Relaxed structures from a DFT study of interstitial H in amorphous InGaZnO4 (cooled at 3 K/ps)

They can include metastable forms and reference structures, such as a clean host or a free molecule. Learned potentials proposed many of the starting structures, and made any amorphous part.

A periodic cell (Ga24HIn24O96Zn24, charge +1), relaxed in r2SCAN:
169
Lattice="12.8569 0 0 0 12.8569 0 0 0 12.8569" pbc="T T T"
O 3.859 12.665 0.068
Ga 2.537 1.181 0.238
Ga 9.567 7.121 0.153
In 8.061 2.961 0.252
O 10.182 8.854 0.316
Zn 2.411 11.15 0.34
O 1.138 12.675 0.339
Zn 10.22 12.83 0.495
O 6.777 9.275 0.698
O 6.409 4.441 0.781
O 10.969 6.168 0.873
Zn 12.795 6.845 0.934
O 3.821 7.127 0.882
Ga 4.612 4.051 1.012
O 7.976 6.789 1.021
Zn 4.284 8.996 1.002
In 5.561 0.6 1.082
O 0.128 8.758 1.093
O 4.143 2.211 1.202
Zn 0.346 3.57 1.193
O 1.124 5.354 1.34
Zn 7.505 11.001 1.313
In 11.18 10.252 1.538
O 7.196 1.714 1.723
O 1.531 2.059 1.689
O 9.298 11.573 1.737
O 9.316 3.943 1.755
O 11.255 0.718 2.012
O 2.822 10.22 2.032
Ga 6.79 8.141 2.223
O 6.03 11.812 2.239
In 0.39 0.251 2.311
Zn 10.443 2.41 2.332
In 7.738 5.183 2.471
Ga 10.854 5.253 2.51
O 3.906 4.554 2.615
O 0.004 11.047 2.738
O 11.86 3.701 2.812
O 5.056 8.81 2.785
In 1.248 9.137 2.816
In 4.18 6.712 3.019
In 3.031 2.521 3.142
Ga 1.29 5.672 3.104
O 6.307 6.541 3.151
In 4.44 10.968 3.218
O 8.081 8.923 3.272
O 3.484 0.075 3.43
O 2.173 7.266 3.381
O 10.852 9.412 3.426
Zn 9.594 12.62 3.381
Ga 7.417 2.17 3.461
O 12.356 6.227 3.494
O 9.494 6.036 3.558
O 9.184 1.715 3.795
Zn 9.742 7.967 3.817
O 7.046 3.896 3.972
O 1.653 4.151 4.115
O 0.903 1.033 4.281
O 6.344 1.209 4.584
Ga 7.705 9.987 4.681
In 11.913 10.607 4.729
Zn 12.701 3.8 4.775
O 8.458 11.681 4.794
O 11.019 12.535 4.779
O 0.488 8.887 4.875
O 5.927 10.698 4.863
Zn 6.121 5.324 5.014
O 3.739 2.609 5.117
O 4.257 5.984 5.118
In 2.493 12.706 5.201
O 3.257 10.469 5.305
Ga 12.378 0.702 5.448
In 12.499 7.033 5.437
Zn 9.686 2.491 5.453
Zn 3.058 4.434 5.464
Zn 9.421 5.874 5.583
O 0.809 11.465 5.626
O 11.722 2.457 5.73
Ga 5.428 2.298 5.766
O 10.505 7.51 5.756
In 6.713 12.395 5.881
Ga 1.659 9.788 6.064
O 7.491 6.217 6.214
O 8.095 9.058 6.216
Ga 4.786 10.028 6.237
O 0.052 5.205 6.284
O 5.257 8.296 6.262
O 9.444 4.135 6.356
Zn 9.742 12.106 6.419
O 5.841 3.911 6.587
Ga 3.977 6.885 6.757
O 2.51 8.069 6.813
O 11.038 10.622 6.755
O 9.59 1.226 7.043
Ga 6.872 7.787 7.023
Zn 9.935 8.994 6.987
O 5.929 1.088 7.112
O 2.895 0.288 7.153
O 12.421 0.337 7.306
O 3.001 5.088 7.337
In 7.75 4.496 7.522
O 5.349 11.175 7.525
O 8.063 11.874 7.513
O 0.718 9.834 7.715
In 11.312 2.206 7.849
Zn 4.529 3.944 8.047
Ga 12.444 11.356 7.996
Zn 1.413 0.992 8.118
In 1.042 4.958 8.122
O 5.271 6.547 8.095
In 7.926 0.989 8.361
Ga 1.652 8.37 8.447
In 4.508 0.34 8.536
O 0.451 2.726 8.475
O 0.538 6.983 8.706
O 7.326 8.424 8.713
O 7.563 2.944 8.829
O 10.183 8.432 8.848
O 3.775 2.349 8.927
O 8.725 5.691 8.941
In 6.959 10.667 8.919
O 1.068 12.257 9.292
Ga 8.725 7.422 9.433
O 2.835 9.399 9.364
Zn 11.714 7.448 9.595
O 11.509 11.371 9.578
O 6.386 12.784 9.577
O 10.6 2.941 9.687
Ga 5.11 6.332 9.904
Ga 2.306 11.064 9.899
O 5.174 4.468 9.953
O 8.879 0.519 10.247
O 1.499 4.537 10.178
O 3.795 12.076 10.195
Zn 9.809 4.686 10.257
O 11.491 5.688 10.357
Zn 6.81 3.475 10.48
O 5.675 9.984 10.514
In 10.32 10.068 10.561
O 8.329 10.371 10.585
In 0.347 2.633 10.651
In 3.397 3.443 10.665
O 3.543 6.975 10.675
Zn 4.08 8.831 10.738
Ga 10.217 1.589 10.895
O 11.97 1.056 11.034
Ga 7.256 0.395 11.148
O 11.754 8.664 11.141
O 6.243 7.024 11.162
Ga 0.165 5.398 11.295
O 8.892 7.517 11.298
In 12.74 12.046 11.286
O 2.178 1.978 11.486
O 8.291 4.393 11.529
O 1.362 10.543 11.482
In 7.183 8.896 11.573
Ga 4.882 11.453 11.596
O 6.609 2.006 11.78
O 1.116 6.849 12.006
Zn 0.596 8.845 11.982
O 12.616 3.855 12.235
Zn 7.073 5.779 12.311
O 3.887 10.011 12.321
O 3.586 4.59 12.41
Ga 2.942 6.342 12.36
O 6.509 12.108 12.389
H 10.891 8.753 12.452
O 11.155 11.321 12.479
O 9.626 1.649 12.628

A periodic cell (Ga24HIn24O96Zn24, charge +1), relaxed in HSE06:
169
Lattice="12.8569 0 0 0 12.8569 0 0 0 12.8569" pbc="T T T"
Ga 9.577 7.135 0.148
O 3.864 12.685 0.075
In 8.064 2.961 0.245
Ga 2.541 1.191 0.257
O 10.204 8.857 0.326
Zn 2.414 11.173 0.352
O 1.146 12.698 0.366
Zn 10.241 12.844 0.513
O 6.825 9.278 0.688
O 6.413 4.447 0.767
O 10.968 6.169 0.868
Zn 12.795 6.841 0.925
O 3.813 7.124 0.881
Ga 4.624 4.054 1.002
O 7.991 6.788 1.003
Zn 4.226 8.995 1.009
In 5.561 0.598 1.095
O 0.137 8.752 1.102
O 4.153 2.218 1.225
Zn 0.343 3.573 1.2
Zn 7.516 11.009 1.318
O 1.114 5.353 1.352
In 11.181 10.263 1.546
O 7.184 1.728 1.718
O 1.545 2.07 1.713
O 9.301 3.945 1.75
O 9.312 11.586 1.75
O 11.275 0.744 2.017
O 2.815 10.215 2.038
Ga 6.785 8.16 2.212
O 6.027 11.808 2.228
In 0.391 0.251 2.319
Zn 10.438 2.422 2.353
In 7.731 5.197 2.446
Ga 10.843 5.261 2.5
O 3.907 4.575 2.593
O 0.005 11.046 2.741
O 11.847 3.719 2.82
O 5.056 8.826 2.769
In 1.244 9.14 2.816
In 4.182 6.72 3.01
In 3.032 2.592 3.128
Ga 1.284 5.688 3.106
O 6.298 6.556 3.112
In 4.449 10.961 3.219
O 8.064 8.934 3.281
O 2.18 7.274 3.361
O 10.854 9.429 3.428
Zn 9.584 12.625 3.398
O 3.51 0.009 3.481
Ga 7.421 2.191 3.452
O 9.487 6.052 3.534
O 12.353 6.226 3.502
O 9.181 1.726 3.8
Zn 9.733 7.986 3.81
O 7.036 3.917 3.936
O 1.65 4.172 4.12
O 0.897 0.989 4.288
O 6.379 1.228 4.597
Ga 7.693 9.994 4.689
In 11.921 10.607 4.728
Zn 12.693 3.822 4.788
O 8.443 11.683 4.807
O 11.019 12.525 4.784
O 0.487 8.867 4.87
O 5.921 10.705 4.878
Zn 6.117 5.316 5.011
O 3.76 2.632 5.075
O 4.261 5.999 5.113
In 2.48 12.665 5.209
O 3.246 10.443 5.34
Ga 12.367 0.701 5.448
In 12.478 7.029 5.427
Zn 9.696 2.473 5.477
Zn 3.068 4.444 5.462
Zn 9.389 5.878 5.55
O 0.805 11.432 5.642
O 10.5 7.5 5.743
Ga 5.425 2.293 5.76
O 11.734 2.455 5.752
In 6.706 12.401 5.88
Ga 1.651 9.753 6.071
O 7.476 6.218 6.217
O 8.1 9.052 6.204
O 9.408 4.141 6.317
O 0.052 5.227 6.299
O 5.257 8.302 6.284
Ga 4.783 10.03 6.25
Zn 9.734 12.093 6.425
O 5.843 3.902 6.58
O 11.036 10.612 6.75
Ga 3.982 6.885 6.76
O 2.511 8.053 6.835
Ga 6.877 7.795 7.013
Zn 9.94 8.977 6.981
O 2.9 0.312 7.139
O 5.908 1.074 7.098
O 9.603 1.216 7.063
O 12.422 0.317 7.3
O 2.997 5.072 7.333
In 7.754 4.494 7.51
O 5.347 11.165 7.54
O 8.043 11.884 7.514
O 0.7 9.8 7.712
In 11.332 2.164 7.869
Ga 12.447 11.333 7.988
Zn 1.405 0.967 8.115
Zn 4.542 3.949 8.055
In 1.054 4.961 8.122
O 5.252 6.537 8.103
In 7.925 0.988 8.361
In 4.503 0.344 8.533
O 0.449 2.704 8.499
Ga 1.648 8.361 8.457
O 0.556 6.966 8.74
O 7.329 8.427 8.698
O 7.539 2.937 8.795
O 10.179 8.403 8.842
O 3.803 2.348 8.947
O 8.71 5.685 8.939
In 6.948 10.677 8.924
O 1.06 12.231 9.286
Ga 8.706 7.413 9.433
O 2.801 9.398 9.393
Zn 11.714 7.427 9.605
O 11.507 11.35 9.57
O 6.381 12.794 9.57
O 10.574 2.918 9.665
Ga 5.115 6.331 9.91
Ga 2.301 11.066 9.926
O 5.173 4.472 9.965
O 8.865 0.527 10.243
O 1.507 4.521 10.165
Zn 9.815 4.675 10.24
O 3.797 12.072 10.191
O 11.496 5.674 10.371
Zn 6.824 3.476 10.463
O 5.686 9.992 10.524
In 10.315 10.032 10.509
O 8.337 10.351 10.559
In 0.373 2.609 10.663
In 3.404 3.442 10.665
O 3.568 6.985 10.697
Zn 4.083 8.848 10.738
Ga 10.214 1.581 10.889
O 11.972 1.046 11.004
Ga 7.243 0.412 11.139
O 6.275 7.029 11.135
O 11.752 8.674 11.13
Ga 0.181 5.38 11.283
O 8.906 7.536 11.293
In 12.713 12.032 11.277
O 2.196 1.988 11.504
O 8.297 4.384 11.523
O 1.349 10.565 11.504
In 7.189 8.902 11.568
Ga 4.882 11.463 11.599
O 6.62 2.022 11.772
O 1.117 6.833 12.004
Zn 0.582 8.853 11.994
O 12.644 3.838 12.224
Zn 7.096 5.782 12.299
O 3.888 10.029 12.322
O 3.59 4.588 12.405
Ga 2.944 6.338 12.359
O 6.498 12.132 12.38
H 10.895 8.776 12.455
O 11.17 11.329 12.502
O 9.624 1.646 12.616

A periodic cell (Ga24HIn24O96Zn24, charge +1), relaxed in r2SCAN:
169
Lattice="12.8569 0 0 0 12.8569 0 0 0 12.8569" pbc="T T T"
O 3.858 12.671 0.063
Ga 2.544 1.184 0.241
Ga 9.591 7.331 0.197
In 8.096 2.958 0.257
Zn 2.427 11.149 0.33
O 1.132 12.681 0.334
O 9.894 9.107 0.355
Zn 10.219 0.013 0.548
O 6.682 9.284 0.693
O 6.429 4.443 0.787
O 10.951 6.303 0.902
Zn 12.814 6.843 0.918
O 3.856 7.133 0.874
In 5.593 0.603 1.044
Ga 4.633 4.053 1.017
O 7.987 6.827 1.007
Zn 4.345 9.006 0.982
O 0.105 8.772 1.078
O 4.163 2.208 1.207
Zn 0.353 3.565 1.187
O 1.131 5.349 1.329
Zn 7.524 10.966 1.341
In 11.165 10.204 1.553
O 7.227 1.71 1.718
O 1.543 2.051 1.702
O 9.346 3.966 1.744
O 9.288 11.628 1.756
O 11.287 0.761 2.025
O 2.828 10.217 2.014
Ga 6.791 8.137 2.211
O 6.034 11.819 2.225
In 0.403 0.24 2.325
Zn 10.462 2.441 2.363
In 7.759 5.199 2.456
Ga 10.856 5.297 2.49
O 3.917 4.559 2.614
O 11.871 3.742 2.8
O 5.053 8.809 2.802
In 1.259 9.134 2.799
O 0.019 11.041 2.769
In 4.192 6.723 3.017
In 3.051 2.52 3.141
Ga 1.301 5.669 3.093
O 6.322 6.544 3.151
O 8.072 8.965 3.238
In 4.44 10.976 3.2
O 2.18 7.266 3.361
Zn 9.568 12.64 3.402
O 3.443 0.04 3.466
Ga 7.417 2.178 3.457
O 12.371 6.244 3.475
O 10.846 9.421 3.454
O 9.492 6.045 3.56
O 9.188 1.742 3.802
Zn 9.714 7.983 3.822
O 7.074 3.908 3.967
O 1.659 4.148 4.105
O 0.876 0.972 4.318
O 6.345 1.218 4.579
Ga 7.681 10.005 4.662
In 11.923 10.616 4.738
Zn 12.694 3.84 4.76
O 8.43 11.698 4.796
O 11.005 12.537 4.778
O 0.499 8.888 4.856
O 5.899 10.705 4.855
Zn 6.139 5.33 5.007
O 3.75 2.619 5.106
O 4.274 5.989 5.111
In 2.448 12.647 5.237
O 3.215 10.45 5.34
Zn 3.074 4.44 5.446
In 12.492 7.041 5.416
Ga 12.314 0.754 5.457
Zn 9.643 2.538 5.461
Zn 9.424 5.883 5.591
O 11.693 2.505 5.714
O 10.504 7.517 5.713
Ga 5.432 2.308 5.761
O 0.762 11.423 5.829
In 6.688 12.397 5.885
Ga 1.654 9.701 6.107
O 7.5 6.23 6.218
O 8.09 9.068 6.182
Ga 4.773 10.033 6.241
O 0.058 5.217 6.267
O 5.249 8.303 6.276
O 9.458 4.16 6.413
Zn 9.727 12.118 6.417
O 5.851 3.918 6.58
O 11.025 10.638 6.745
Ga 3.998 6.865 6.763
O 2.507 8.012 6.828
O 9.569 1.254 7.031
Ga 6.881 7.809 7.012
Zn 9.934 8.998 6.965
O 5.916 1.097 7.108
O 2.877 0.32 7.159
O 12.351 0.375 7.319
O 3.03 5.063 7.327
In 7.733 4.52 7.548
O 5.354 11.19 7.514
O 8.06 11.891 7.507
O 0.658 9.689 7.731
In 11.272 2.272 7.84
Ga 12.515 11.34 7.867
Zn 1.367 0.993 8.096
Zn 4.554 3.932 8.059
In 1.074 4.91 8.095
O 5.296 6.529 8.097
In 7.906 1.003 8.349
In 4.498 0.342 8.53
O 0.438 2.74 8.45
Ga 1.66 8.291 8.48
O 10.181 8.256 8.701
O 7.32 8.461 8.699
O 7.533 2.944 8.83
O 0.593 6.88 8.754
O 3.789 2.349 8.942
In 7 10.675 8.92
O 8.607 5.677 9.041
O 1.033 12.19 9.206
O 2.834 9.381 9.344
Ga 8.714 7.438 9.415
Zn 11.701 7.404 9.479
O 11.608 11 9.586
O 6.379 12.784 9.572
O 10.598 2.985 9.696
H 11.981 10.093 9.75
Ga 5.152 6.325 9.909
Ga 2.296 11.043 9.871
O 5.182 4.462 9.97
O 8.88 0.532 10.227
O 1.507 4.507 10.179
O 3.763 12.082 10.181
Zn 9.807 4.725 10.297
O 11.48 5.714 10.399
Zn 6.822 3.478 10.499
O 5.667 10 10.482
In 0.336 2.633 10.639
O 8.343 10.399 10.626
In 3.398 3.436 10.675
O 3.586 6.973 10.682
Zn 4.082 8.836 10.721
O 11.964 0.99 10.815
O 11.949 8.773 10.843
Ga 10.217 1.6 10.865
Ga 7.263 0.383 11.135
O 6.316 7.017 11.139
In 10.224 9.869 11.196
Ga 0.182 5.403 11.273
O 8.978 7.663 11.271
In 12.778 12.055 11.316
O 2.161 1.966 11.486
O 8.299 4.384 11.55
O 1.382 10.557 11.479
In 7.152 8.924 11.572
Ga 4.873 11.46 11.57
O 6.634 1.992 11.797
O 1.142 6.841 12.007
Zn 0.59 8.831 11.981
O 12.616 3.849 12.226
Zn 7.12 5.787 12.327
O 3.893 10.013 12.303
O 3.595 4.582 12.419
Ga 2.969 6.341 12.363
O 6.498 12.103 12.368
O 11.203 11.378 12.523
O 9.689 1.672 12.61

A periodic cell (Ga24HIn24O96Zn24, charge +1), relaxed in HSE06:
169
Lattice="12.8569 0 0 0 12.8569 0 0 0 12.8569" pbc="T T T"
O 3.857 12.693 0.072
In 8.093 2.957 0.25
Ga 9.596 7.332 0.193
Ga 2.543 1.194 0.256
Zn 2.435 11.172 0.34
O 9.926 9.099 0.356
O 1.133 12.699 0.352
Zn 10.239 0.024 0.565
O 6.717 9.284 0.681
O 6.434 4.452 0.771
O 10.948 6.3 0.9
Zn 12.81 6.842 0.914
O 3.845 7.135 0.871
Ga 4.647 4.061 0.997
O 7.997 6.828 0.998
Zn 4.304 9.005 0.981
In 5.584 0.598 1.064
O 0.106 8.77 1.085
O 4.17 2.222 1.225
Zn 0.341 3.568 1.192
O 1.115 5.347 1.341
Zn 7.534 10.968 1.348
In 11.168 10.208 1.562
O 7.207 1.724 1.713
O 1.554 2.06 1.72
O 9.327 3.966 1.74
O 9.304 11.631 1.765
O 11.312 0.787 2.018
O 2.827 10.203 2.011
Ga 6.789 8.149 2.199
O 6.033 11.81 2.215
In 0.406 0.24 2.332
Zn 10.455 2.448 2.381
In 7.747 5.208 2.436
Ga 10.84 5.3 2.482
O 3.917 4.589 2.582
O 11.855 3.757 2.81
O 5.055 8.82 2.788
In 1.256 9.14 2.796
O 0.018 11.039 2.765
In 4.191 6.736 3.008
In 3.045 2.62 3.115
Ga 1.289 5.689 3.094
O 6.311 6.555 3.117
O 8.057 8.973 3.245
In 4.453 10.958 3.201
O 2.183 7.276 3.338
Ga 7.419 2.193 3.448
Zn 9.554 12.636 3.421
O 9.479 6.058 3.536
O 12.365 6.242 3.485
O 10.85 9.435 3.456
O 3.47 12.809 3.51
O 9.184 1.746 3.803
Zn 9.707 8 3.816
O 7.055 3.922 3.932
O 1.657 4.173 4.107
O 0.877 0.931 4.32
O 6.381 1.229 4.593
Ga 7.67 10.005 4.672
In 11.931 10.616 4.736
Zn 12.684 3.859 4.773
O 8.418 11.694 4.811
O 11.007 12.529 4.781
O 0.5 8.872 4.851
O 5.896 10.707 4.87
Zn 6.133 5.324 5.005
O 3.771 2.64 5.053
O 4.273 6.003 5.107
In 2.446 12.611 5.243
Zn 3.082 4.447 5.45
In 12.472 7.04 5.408
O 3.207 10.425 5.386
Ga 12.316 0.743 5.455
Zn 9.659 2.512 5.482
Zn 9.393 5.887 5.56
Ga 5.43 2.301 5.75
O 11.71 2.495 5.736
O 10.498 7.508 5.696
O 0.76 11.399 5.829
In 6.683 12.397 5.889
Ga 1.648 9.676 6.111
O 7.481 6.231 6.222
O 8.096 9.06 6.175
O 0.062 5.238 6.278
O 5.252 8.307 6.298
Ga 4.774 10.034 6.258
O 9.417 4.163 6.365
Zn 9.724 12.102 6.425
O 5.849 3.907 6.573
O 11.029 10.628 6.74
Ga 4.003 6.868 6.764
O 2.508 7.997 6.848
Ga 6.886 7.816 7.009
Zn 9.942 8.982 6.964
O 2.888 0.338 7.143
O 5.899 1.085 7.095
O 9.586 1.242 7.053
O 12.364 0.355 7.314
O 3.022 5.043 7.326
In 7.737 4.517 7.535
O 5.364 11.181 7.528
O 8.047 11.899 7.512
O 0.651 9.67 7.727
In 11.3 2.221 7.86
Ga 12.518 11.32 7.867
Zn 1.374 0.974 8.096
Zn 4.563 3.931 8.065
In 1.078 4.915 8.096
O 5.274 6.524 8.106
In 7.909 1.001 8.35
In 4.5 0.344 8.527
O 0.441 2.725 8.471
Ga 1.656 8.287 8.487
O 10.181 8.209 8.683
O 7.328 8.465 8.692
O 7.514 2.938 8.797
O 0.605 6.87 8.778
In 7.001 10.682 8.928
O 3.809 2.344 8.961
O 8.594 5.67 9.035
O 1.036 12.178 9.208
Ga 8.709 7.431 9.415
O 2.803 9.383 9.369
Zn 11.703 7.396 9.494
O 11.614 11.006 9.584
O 6.378 12.793 9.565
O 10.584 2.959 9.676
H 11.964 10.097 9.763
Ga 5.15 6.322 9.914
Ga 2.294 11.048 9.895
O 5.177 4.465 9.977
O 8.868 0.541 10.226
O 1.51 4.497 10.169
O 3.77 12.078 10.176
Zn 9.813 4.713 10.275
O 11.484 5.707 10.413
Zn 6.836 3.482 10.478
O 5.68 10.006 10.486
In 0.354 2.618 10.649
O 8.354 10.375 10.619
In 3.399 3.438 10.672
O 3.602 6.985 10.697
Zn 4.086 8.853 10.716
O 11.968 0.992 10.823
O 11.941 8.797 10.834
Ga 10.215 1.594 10.865
Ga 7.249 0.407 11.127
O 6.328 7.02 11.124
In 10.222 9.874 11.219
Ga 0.192 5.39 11.265
O 8.978 7.661 11.272
In 12.767 12.053 11.315
O 2.172 1.981 11.501
O 8.308 4.374 11.543
O 1.373 10.577 11.498
In 7.153 8.919 11.565
Ga 4.879 11.469 11.568
O 6.644 2.014 11.784
O 1.138 6.83 12.009
Zn 0.572 8.84 11.987
O 12.636 3.837 12.216
Zn 7.149 5.792 12.31
O 3.9 10.033 12.299
O 3.597 4.586 12.408
Ga 2.969 6.343 12.358
O 6.483 12.133 12.359
O 11.206 11.378 12.525
O 9.677 1.665 12.602

A periodic cell (Ga24HIn24O96Zn24, charge +1), relaxed in r2SCAN:
169
Lattice="12.8569 0 0 0 12.8569 0 0 0 12.8569" pbc="T T T"
O 3.803 12.676 0.031
In 7.985 2.914 0.239
Ga 9.629 7.337 0.218
Ga 2.489 1.23 0.258
O 9.822 9.127 0.253
Zn 2.413 11.193 0.441
O 1.115 12.728 0.436
Zn 10.179 0.02 0.6
H 0.427 9.399 0.56
O 6.445 4.469 0.704
Zn 12.841 6.911 0.651
O 6.616 9.253 0.679
O 3.864 7.122 0.87
Ga 4.681 4.045 0.951
O 11.008 6.394 1.005
O 8.013 6.822 1.001
Zn 4.319 9.009 1.003
In 5.45 0.522 1.175
O 4.103 2.223 1.178
Zn 0.296 3.691 1.18
O 0.057 8.787 1.218
Zn 7.451 10.947 1.345
O 1.051 5.473 1.397
In 10.913 10.22 1.634
O 7.081 1.672 1.722
O 1.46 2.171 1.657
O 9.224 3.886 1.653
O 9.201 11.639 1.827
O 11.222 0.853 2.064
O 2.765 10.177 2.069
Ga 6.782 8.105 2.188
O 5.947 11.713 2.276
In 0.334 0.293 2.373
Zn 10.426 2.566 2.364
In 7.819 5.194 2.442
O 3.982 4.584 2.558
Ga 11.05 5.578 2.697
O 5.035 8.773 2.811
O 12.738 11.048 2.753
O 11.837 3.886 2.859
In 2.972 2.731 3.036
In 4.2 6.725 3.023
In 1.218 9.182 2.993
O 6.345 6.519 3.134
O 8.064 9.007 3.14
Ga 1.247 5.805 3.159
O 3.431 0.047 3.327
In 4.361 10.908 3.315
Ga 7.365 2.164 3.441
O 2.214 7.341 3.437
Zn 9.544 12.707 3.433
O 10.796 9.332 3.524
O 9.517 6.056 3.638
O 12.429 6.461 3.687
O 9.141 1.765 3.79
O 7.051 3.897 3.921
O 1.678 4.232 4.077
Zn 9.577 8.009 4.116
O 0.832 1.279 4.273
O 6.303 1.186 4.577
Ga 7.645 10.041 4.561
Zn 12.751 3.644 4.747
In 11.827 10.613 4.741
O 8.385 11.717 4.796
O 10.964 12.532 4.826
Zn 6.143 5.294 4.949
O 5.875 10.603 4.927
In 2.581 0.301 5.142
O 3.631 2.487 5.089
O 4.266 5.928 5.108
O 0.537 9.024 5.066
O 3.273 10.514 5.285
O 0.765 11.8 5.387
Ga 12.417 0.595 5.512
Zn 9.666 2.428 5.473
Zn 3.029 4.418 5.494
Zn 9.575 5.744 5.654
Ga 5.376 2.254 5.751
O 11.707 2.36 5.76
In 12.606 7.053 5.759
O 10.584 7.412 5.91
O 8.33 8.938 5.9
In 6.603 12.319 5.886
Ga 1.612 10.291 6.007
O 7.586 6.132 6.123
O 5.449 8.173 6.139
O 0.06 5.041 6.241
Ga 4.664 9.812 6.33
Zn 9.679 12.078 6.434
O 5.793 3.863 6.526
O 9.495 4.034 6.473
Ga 4.159 6.812 6.78
Ga 7.104 7.788 6.804
O 11.056 10.624 6.831
O 3.068 8.328 7.046
Zn 9.995 8.973 7.04
O 5.802 0.998 7.086
O 9.523 1.165 7.059
O 2.771 0.196 7.173
O 2.983 5.068 7.338
O 12.337 0.266 7.425
In 7.705 4.488 7.505
O 7.981 11.805 7.494
O 5.259 11.014 7.578
O 0.921 10.14 7.706
In 11.236 2.21 7.836
O 0.444 7.168 8.017
Zn 4.545 3.929 8.063
In 0.987 4.853 8.08
O 5.389 6.305 8.077
Zn 1.325 0.916 8.197
Ga 1.694 8.493 8.215
Ga 12.302 11.349 8.205
In 7.837 0.932 8.342
In 4.43 0.24 8.535
O 0.397 2.67 8.511
O 7.394 8.424 8.513
O 7.454 2.895 8.743
O 10.181 8.358 8.841
O 3.772 2.287 8.904
O 8.717 5.68 8.911
In 6.958 10.596 8.94
Zn 11.727 7.363 9.338
Ga 8.691 7.417 9.423
O 0.978 12.302 9.502
O 6.311 12.714 9.59
O 10.548 2.89 9.688
O 2.303 9.179 9.812
O 11.541 11.063 9.833
O 11.762 5.507 9.904
Ga 5.209 6.254 9.889
O 5.174 4.394 9.992
O 1.585 4.537 10.09
Zn 9.866 4.68 10.148
Ga 2.158 11.052 10.1
O 8.795 0.484 10.204
O 3.746 11.909 10.164
Zn 6.848 3.441 10.45
O 5.666 9.904 10.523
O 8.389 10.218 10.55
In 3.398 3.375 10.646
In 0.271 2.615 10.661
O 3.671 6.942 10.665
Zn 4.082 8.806 10.739
Ga 10.12 1.544 10.886
O 6.417 6.976 11.043
In 10.378 9.773 11.027
O 11.882 1.057 11.094
Ga 0.255 5.398 11.146
O 11.918 8.298 11.064
Ga 7.194 0.375 11.157
Zn 0.877 8.691 11.188
O 8.992 7.446 11.284
O 8.366 4.308 11.45
O 2.111 1.974 11.478
In 12.661 12.07 11.456
In 7.23 8.866 11.621
Ga 4.867 11.405 11.6
O 6.55 1.995 11.741
O 1.252 10.546 11.726
O 1.234 6.81 11.913
O 12.612 3.96 12.184
Zn 7.29 5.766 12.238
Ga 3.056 6.312 12.335
O 3.837 10.001 12.32
O 3.559 4.537 12.403
O 6.462 12.076 12.406
O 9.491 1.557 12.594
O 11.137 11.352 12.654
